Relaxed structures from a DFT study of one Fe atom on free-standing graphene with a divacancy

They can include metastable forms and reference structures, such as a clean host or a free molecule. Learned potentials proposed many of the starting structures, and made any amorphous part.

A slab (C70Fe, net moment 2 μB), relaxed in r2SCAN+rVV10:
71
Lattice="14.7285 0 0 -7.3642 12.7552 0 0 0 14" pbc="T T F"
C 4.295 6.023 6.642
C 3.066 6.733 6.642
C 6.766 1.771 6.745
C 5.542 2.484 6.723
C 3.086 3.925 6.691
C 5.537 3.896 6.684
C 7.995 3.887 6.731
C 1.854 4.636 6.691
C 4.308 4.613 6.66
C 6.767 4.596 6.692
C -0.622 6.043 6.724
C 1.839 6.039 6.661
C 6.759 6.011 6.684
C 9.213 6.009 6.746
C -1.852 6.747 6.746
C 0.603 6.745 6.685
C 5.523 6.717 6.661
C 7.983 6.712 6.724
C 3.053 8.143 6.661
C 5.508 8.12 6.692
C 0.594 8.16 6.693
C 4.276 8.831 6.692
C -0.633 8.868 6.732
C 1.824 8.86 6.686
C 1.819 10.271 6.724
C 0.595 10.985 6.746
C 9.213 0.345 6.789
C 4.287 0.37 6.815
C 6.751 0.356 6.764
C 4.311 1.785 6.763
C 9.226 1.758 6.792
C 3.101 2.516 6.757
C 7.999 2.47 6.752
C 10.469 2.459 6.823
C -1.825 3.899 6.815
C 0.626 3.945 6.757
C 10.454 3.885 6.792
C -0.612 4.627 6.763
C 9.224 4.592 6.753
C 11.671 4.603 6.789
C -3.07 6.025 6.764
C 10.431 6.73 6.764
C 7.973 8.128 6.764
C -4.31 8.153 6.79
C -1.863 8.164 6.753
C 6.736 8.811 6.758
C -3.092 8.87 6.792
C 9.186 8.857 6.816
C 4.26 10.24 6.758
C -3.107 10.297 6.824
C -0.637 10.286 6.753
C -1.864 10.997 6.792
C 3.051 10.971 6.764
C -1.852 12.41 6.789
C 0.611 12.4 6.765
C 3.075 12.385 6.816
C 11.688 0.318 6.899
C 1.885 1.826 6.858
C 11.692 1.752 6.89
C 0.636 2.547 6.858
C 12.932 2.473 6.898
C 6.725 10.209 6.86
C -5.571 10.283 6.899
C 5.476 10.93 6.86
C -4.331 11.003 6.89
C -4.327 12.437 6.898
C 1.854 0.438 6.977
C -0.55 1.826 6.978
C 7.912 10.929 6.979
C 5.507 12.318 6.979
Fe -0.002 0.001 7.358

A slab (C70Fe), relaxed in r2SCAN+rVV10:
71
Lattice="14.7285 0 0 -7.3642 12.7552 0 0 0 14" pbc="T T F"
Fe 7.356 12.744 6.654
C 1.853 0.434 6.996
C -0.553 1.823 6.996
C 11.687 0.316 7.132
C 11.691 1.749 7.122
C 1.884 1.823 7.099
C 0.635 2.545 7.099
C 12.93 2.47 7.092
C -5.573 10.28 7.133
C 7.91 10.927 7.068
C -4.333 11 7.122
C 5.506 12.315 7.067
C -4.329 12.434 7.091
C 9.211 0.343 7.23
C 4.285 0.368 7.169
C 6.749 0.353 7.237
C 4.309 1.783 7.208
C 6.764 1.768 7.25
C 9.224 1.755 7.222
C 3.1 2.513 7.201
C 10.467 2.456 7.188
C -1.826 3.896 7.17
C 0.624 3.942 7.201
C 10.452 3.883 7.215
C -0.613 4.625 7.209
C 11.669 4.6 7.21
C -3.071 6.022 7.239
C -4.311 8.15 7.232
C -3.094 8.867 7.223
C 9.185 8.854 7.216
C 6.724 10.207 7.19
C -3.109 10.294 7.188
C 5.475 10.928 7.19
C -1.866 10.995 7.214
C -1.853 12.407 7.208
C 0.609 12.397 7.249
C 3.073 12.383 7.214
C 5.541 2.482 7.257
C 7.997 2.467 7.251
C 3.084 3.922 7.267
C 5.536 3.893 7.296
C 7.993 3.884 7.272
C 1.852 4.633 7.267
C 4.306 4.61 7.312
C 6.766 4.593 7.305
C 9.223 4.589 7.257
C -0.623 6.041 7.258
C 1.837 6.036 7.312
C 4.293 6.02 7.345
C 6.757 6.008 7.324
C 9.211 6.006 7.27
C -1.853 6.744 7.251
C 0.601 6.742 7.297
C 3.064 6.729 7.345
C 5.521 6.714 7.346
C 7.982 6.709 7.297
C 10.43 6.727 7.251
C 3.051 8.139 7.346
C 5.506 8.117 7.333
C 7.972 8.126 7.269
C -1.864 8.161 7.252
C 0.592 8.157 7.305
C 4.274 8.828 7.333
C 6.734 8.808 7.28
C -0.635 8.866 7.272
C 1.822 8.857 7.323
C 4.259 10.238 7.28
C -0.639 10.283 7.256
C 1.817 10.268 7.296
C 0.593 10.982 7.269
C 3.049 10.968 7.268
